Relaxed structures: I4/mmm In(101) on Pmc21 AlInN2(100) [wurtzite (11-20)]

10 cells of In(101) on 3 of AlInN2(100), with [10-1] along [010]; the film is strained by +0.0% and −2.6% in the plane and +2.4% along its normal. The learned potential PET-MAD placed the film on the substrate, for up to three pairs of terminations. DFT then relaxed up to 6 Å on each side of the interface, with the rest of the substrate held and the rest of the film rigid, and the same atoms of each slab alone.

The interface (Al36In86N72), relaxed in r2SCAN+rVV10:
194
Lattice="0 5.7621 0 -16.1045 0 0 0 0 44.8" pbc="T T F"
N -14.281 2.096 6.561
N -8.913 2.096 6.561
N -3.545 2.096 6.561
N -11.597 3.668 6.56
N -6.228 3.668 6.56
N -0.86 3.668 6.56
Al -16.03 2.176 6.875
Al -10.662 2.176 6.875
Al -5.294 2.176 6.875
Al -13.345 3.588 6.875
Al -7.977 3.588 6.875
Al -2.609 3.588 6.875
In -13.446 0.976 8.146
In -8.078 0.976 8.146
In -2.71 0.976 8.146
In -10.763 4.79 8.146
In -5.394 4.79 8.146
In -0.026 4.79 8.146
N -11.272 1.093 8.268
N -5.904 1.093 8.268
N -0.536 1.093 8.268
N -13.955 4.671 8.268
N -8.587 4.671 8.268
N -3.219 4.671 8.268
Al -16.089 1.969 9.904
Al -10.721 1.969 9.904
Al -5.353 1.969 9.904
N -14.203 2.084 9.856
N -8.835 2.084 9.856
N -3.467 2.084 9.856
N -11.517 3.679 9.855
N -6.149 3.679 9.855
N -0.781 3.679 9.855
Al -13.404 3.794 9.904
Al -8.036 3.794 9.904
Al -2.668 3.794 9.904
In -13.416 1.014 11.517
In -8.048 1.014 11.517
In -2.68 1.014 11.517
N -11.235 1.093 11.517
N -5.867 1.093 11.517
N -0.499 1.093 11.517
In -16.101 4.748 11.517
N -13.919 4.669 11.517
In -10.732 4.748 11.517
N -8.551 4.669 11.517
In -5.364 4.748 11.517
N -3.183 4.669 11.517
Al -16.093 1.957 13.161
Al -10.725 1.957 13.161
Al -5.357 1.957 13.161
N -14.217 2.109 13.161
N -8.849 2.109 13.161
N -3.481 2.109 13.161
N -11.533 3.653 13.161
N -6.164 3.653 13.161
N -0.796 3.653 13.161
Al -13.409 3.805 13.161
Al -8.041 3.805 13.161
Al -2.673 3.805 13.161
In -13.416 1.014 14.805
In -8.048 1.014 14.805
In -2.68 1.014 14.805
N -11.235 1.093 14.805
N -5.867 1.093 14.805
N -0.499 1.093 14.805
In -16.101 4.748 14.805
N -13.919 4.669 14.805
In -10.732 4.748 14.805
N -8.551 4.669 14.805
In -5.364 4.748 14.805
N -3.183 4.669 14.805
Al -16.093 1.957 16.449
Al -10.725 1.957 16.449
Al -5.357 1.957 16.449
N -14.217 2.109 16.449
N -8.849 2.109 16.449
N -3.481 2.109 16.449
N -11.533 3.653 16.449
N -6.164 3.653 16.449
N -0.796 3.653 16.449
Al -13.409 3.805 16.449
Al -8.041 3.805 16.449
Al -2.673 3.805 16.449
In -13.416 1.014 18.093
In -8.048 1.014 18.093
In -2.68 1.014 18.093
N -11.235 1.093 18.093
N -5.867 1.093 18.093
N -0.499 1.093 18.093
In -16.101 4.748 18.093
N -13.919 4.669 18.093
In -10.732 4.748 18.093
N -8.551 4.669 18.093
In -5.364 4.748 18.093
N -3.183 4.669 18.093
Al -16.093 1.957 19.737
Al -10.725 1.957 19.737
Al -5.357 1.957 19.737
N -14.217 2.109 19.737
N -8.849 2.109 19.737
N -3.481 2.109 19.737
N -11.533 3.653 19.737
N -6.164 3.653 19.737
N -0.796 3.653 19.737
Al -13.409 3.805 19.737
Al -8.041 3.805 19.737
Al -2.673 3.805 19.737
In -13.433 1.012 21.395
In -8.065 1.022 21.41
In -2.693 1.008 21.392
N -11.253 1.096 21.361
N -5.882 1.09 21.358
N -0.515 1.083 21.354
N -13.935 4.674 21.355
N -8.568 4.682 21.352
N -3.2 4.668 21.358
In -0.013 4.742 21.408
In -10.746 4.757 21.387
In -5.378 4.752 21.39
Al -5.388 1.948 22.993
Al -0.024 1.938 22.991
Al -10.744 1.964 22.991
N -14.249 2.118 23.049
N -6.196 3.646 23.043
N -11.562 3.66 23.049
Al -13.444 3.817 22.988
Al -8.075 3.826 22.987
Al -2.692 3.801 22.989
N -8.87 2.124 23.055
N -3.507 2.104 23.055
N -0.819 3.641 23.052
N -5.952 1.037 24.542
N -0.576 1.004 24.545
N -11.328 1.064 24.538
N -14.009 4.737 24.529
N -3.274 4.705 24.532
N -8.623 4.767 24.538
In -2.733 1.015 24.72
In -13.486 1.052 24.722
In -5.43 4.717 24.706
In -10.784 4.753 24.7
In -8.119 1.089 24.815
In -0.076 4.681 24.807
In -0.21 2.199 26.421
In -8.26 3.566 26.403
In -13.459 3.986 26.531
In -10.785 1.721 26.599
In -5.314 1.691 26.563
In -2.76 3.947 26.575
In -5.778 4.528 27.616
In -13.852 1.139 27.651
In -10.699 4.66 27.721
In -2.552 0.939 27.814
In -6.759 1.52 29.35
In -14.79 4.291 29.378
In -9.886 1.562 29.747
In -1.78 4.286 29.856
In -8.293 4.405 29.876
In -0.212 1.454 30.002
In -13.024 1.741 30.336
In -3.778 1.762 30.302
In -11.778 4.581 30.373
In -4.992 4.592 30.37
In -14.837 2.574 32.889
In -11.616 2.574 32.889
In -8.395 2.574 32.889
In -5.174 2.574 32.889
In -1.953 2.574 32.889
In -13.226 5.455 32.889
In -10.005 5.455 32.889
In -6.785 5.455 32.889
In -3.564 5.455 32.889
In -0.343 5.455 32.889
In -14.838 0.678 35.578
In -11.617 0.678 35.578
In -8.396 0.678 35.578
In -5.175 0.678 35.578
In -1.954 0.678 35.578
In -13.227 3.559 35.578
In -10.006 3.559 35.578
In -6.785 3.559 35.578
In -3.564 3.559 35.578
In -0.343 3.559 35.578
In -13.227 1.683 38.314
In -10.006 1.683 38.314
In -6.785 1.683 38.314
In -3.564 1.683 38.314
In -0.344 1.683 38.314
In -14.838 4.564 38.314
In -11.617 4.564 38.314
In -8.396 4.564 38.314
In -5.175 4.564 38.314
In -1.954 4.564 38.314

The strained slab of I4/mmm In(101) alone (In50), relaxed in r2SCAN+rVV10:
50
Lattice="0 5.7621 0 -16.1045 0 0 0 0 24" pbc="T T F"
In -14.818 0.679 6.415
In -11.597 0.673 6.415
In -8.376 0.671 6.418
In -5.155 0.676 6.411
In -1.935 0.68 6.413
In -13.207 3.557 6.411
In -9.986 3.552 6.417
In -6.764 3.554 6.414
In -3.543 3.56 6.412
In -0.323 3.562 6.415
In -13.221 1.693 9.245
In -9.999 1.69 9.247
In -6.777 1.689 9.245
In -3.557 1.69 9.243
In -0.338 1.69 9.245
In -14.828 4.572 9.245
In -11.608 4.573 9.246
In -8.386 4.569 9.247
In -5.165 4.571 9.243
In -1.945 4.571 9.245
In -14.842 2.642 12.001
In -11.621 2.642 12.001
In -8.4 2.642 12.001
In -5.179 2.642 12.001
In -1.958 2.642 12.001
In -13.231 5.523 12.001
In -10.01 5.523 12.001
In -6.789 5.523 12.001
In -3.568 5.523 12.001
In -0.348 5.523 12.001
In -14.842 0.747 14.689
In -11.621 0.747 14.689
In -8.4 0.747 14.689
In -5.18 0.747 14.689
In -1.959 0.747 14.689
In -13.232 3.627 14.689
In -10.011 3.627 14.689
In -6.79 3.627 14.689
In -3.569 3.627 14.689
In -0.348 3.627 14.689
In -13.232 1.751 17.425
In -10.011 1.751 17.425
In -6.79 1.751 17.425
In -3.569 1.751 17.425
In -0.348 1.751 17.425
In -14.842 4.632 17.425
In -11.622 4.632 17.425
In -8.401 4.632 17.425
In -5.18 4.632 17.425
In -1.959 4.632 17.425

The interface (Al36In86N72), relaxed in r2SCAN+rVV10:
194
Lattice="0 5.7621 0 -16.1045 0 0 0 0 44.8" pbc="T T F"
N -11.294 1.071 6.731
N -5.925 1.071 6.731
N -0.557 1.071 6.731
N -13.979 4.695 6.734
N -8.611 4.695 6.734
N -3.243 4.695 6.734
In -13.349 0.914 6.773
In -7.981 0.914 6.773
In -2.613 0.914 6.773
In -16.035 4.851 6.771
In -10.666 4.851 6.771
In -5.298 4.851 6.771
Al -10.748 1.951 8.293
Al -5.379 1.951 8.293
Al -0.011 1.951 8.293
N -14.235 2.113 8.277
N -8.867 2.113 8.277
N -3.499 2.113 8.277
N -11.55 3.653 8.276
N -6.182 3.653 8.276
N -0.814 3.653 8.276
Al -13.431 3.813 8.293
Al -8.063 3.813 8.293
Al -2.695 3.813 8.293
In -13.43 1.01 9.956
In -8.062 1.01 9.956
In -2.693 1.01 9.956
N -11.246 1.095 9.959
N -5.878 1.095 9.959
N -0.51 1.095 9.959
N -13.929 4.669 9.961
N -8.561 4.669 9.961
N -3.193 4.669 9.961
In -10.745 4.753 9.957
In -5.377 4.753 9.957
In -0.009 4.753 9.957
Al -16.093 1.957 11.592
Al -10.725 1.957 11.592
Al -5.357 1.957 11.592
N -14.217 2.109 11.592
N -8.849 2.109 11.592
N -3.481 2.109 11.592
N -11.533 3.653 11.592
N -6.164 3.653 11.592
N -0.796 3.653 11.592
Al -13.409 3.805 11.592
Al -8.041 3.805 11.592
Al -2.673 3.805 11.592
In -13.416 1.014 13.236
In -8.048 1.014 13.236
In -2.68 1.014 13.236
N -11.235 1.093 13.236
N -5.867 1.093 13.236
N -0.499 1.093 13.236
In -16.101 4.748 13.236
N -13.919 4.669 13.236
In -10.732 4.748 13.236
N -8.551 4.669 13.236
In -5.364 4.748 13.236
N -3.183 4.669 13.236
Al -16.093 1.957 14.88
Al -10.725 1.957 14.88
Al -5.357 1.957 14.88
N -14.217 2.109 14.88
N -8.849 2.109 14.88
N -3.481 2.109 14.88
N -11.533 3.653 14.88
N -6.164 3.653 14.88
N -0.796 3.653 14.88
Al -13.409 3.805 14.88
Al -8.041 3.805 14.88
Al -2.673 3.805 14.88
In -13.416 1.014 16.524
In -8.048 1.014 16.524
In -2.68 1.014 16.524
N -11.235 1.093 16.524
N -5.867 1.093 16.524
N -0.499 1.093 16.524
In -16.101 4.748 16.524
N -13.919 4.669 16.524
In -10.732 4.748 16.524
N -8.551 4.669 16.524
In -5.364 4.748 16.524
N -3.183 4.669 16.524
Al -16.093 1.957 18.168
Al -10.725 1.957 18.168
Al -5.357 1.957 18.168
N -14.217 2.109 18.168
N -8.849 2.109 18.168
N -3.481 2.109 18.168
N -11.533 3.653 18.168
N -6.164 3.653 18.168
N -0.796 3.653 18.168
Al -13.409 3.805 18.168
Al -8.041 3.805 18.168
Al -2.673 3.805 18.168
In -13.416 1.014 19.812
In -8.048 1.014 19.812
In -2.68 1.014 19.812
N -11.235 1.093 19.812
N -5.867 1.093 19.812
N -0.499 1.093 19.812
In -16.101 4.748 19.812
N -13.919 4.669 19.812
In -10.732 4.748 19.812
N -8.551 4.669 19.812
In -5.364 4.748 19.812
N -3.183 4.669 19.812
Al -16.085 1.961 21.442
Al -10.714 1.972 21.428
Al -5.357 1.958 21.436
Al -13.409 3.802 21.431
Al -8.03 3.802 21.442
Al -2.666 3.788 21.432
N -14.206 2.102 21.466
N -8.831 2.098 21.489
N -3.471 2.084 21.48
N -11.524 3.671 21.469
N -6.152 3.659 21.463
N -0.784 3.663 21.479
N -11.257 1.099 23.042
N -13.96 4.695 23.042
In -13.427 1.007 23.138
In -2.674 0.984 23.146
N -5.901 1.075 23.058
N -0.502 1.077 23.079
N -8.548 4.693 23.075
N -3.209 4.652 23.052
In -10.72 4.773 23.125
In -5.377 4.76 23.131
In -8.078 1.027 23.21
In -0.027 4.746 23.183
Al -16.065 2.002 24.638
Al -10.768 2.042 24.597
Al -5.352 1.979 24.597
Al -2.717 3.719 24.618
Al -13.415 3.785 24.577
Al -8.014 3.777 24.641
N -14.225 2.143 24.746
N -6.172 3.62 24.733
N -3.515 2.045 24.813
N -8.942 2.183 24.795
N -0.882 3.595 24.762
N -11.584 3.695 24.755
In -3.115 0.52 26.521
In -11.159 5.179 26.47
In -13.314 1.66 26.802
In -5.287 4.165 26.766
In -0.842 4.091 26.965
In -8.963 1.856 27.059
In -0.274 1.201 27.418
In -6.005 1.262 27.378
In -14.052 4.609 27.373
In -8.285 4.777 27.375
In -11.21 3.162 28.932
In -3.151 0.622 29.59
In -4.769 3.397 29.819
In -1.639 3.397 29.907
In -12.698 0.235 29.959
In -9.637 0.293 29.993
In -14.269 3.101 30.056
In -8.112 3.191 30.097
In -16.009 0.297 30.181
In -6.343 0.344 30.172
In -14.401 1.196 32.759
In -11.18 1.196 32.759
In -7.96 1.196 32.759
In -4.739 1.196 32.759
In -1.518 1.196 32.759
In -16.012 4.077 32.759
In -12.791 4.077 32.759
In -9.57 4.077 32.759
In -6.349 4.077 32.759
In -3.128 4.077 32.759
In -16.012 2.181 35.447
In -12.792 2.181 35.447
In -9.571 2.181 35.447
In -6.35 2.181 35.447
In -3.129 2.181 35.447
In -14.402 5.062 35.447
In -11.181 5.062 35.447
In -7.96 5.062 35.447
In -4.739 5.062 35.447
In -1.518 5.062 35.447
In -16.013 0.305 38.183
In -12.792 0.305 38.183
In -9.571 0.305 38.183
In -6.35 0.305 38.183
In -3.129 0.305 38.183
In -14.402 3.186 38.183
In -11.181 3.186 38.183
In -7.96 3.186 38.183
In -4.739 3.186 38.183
In -1.519 3.186 38.183
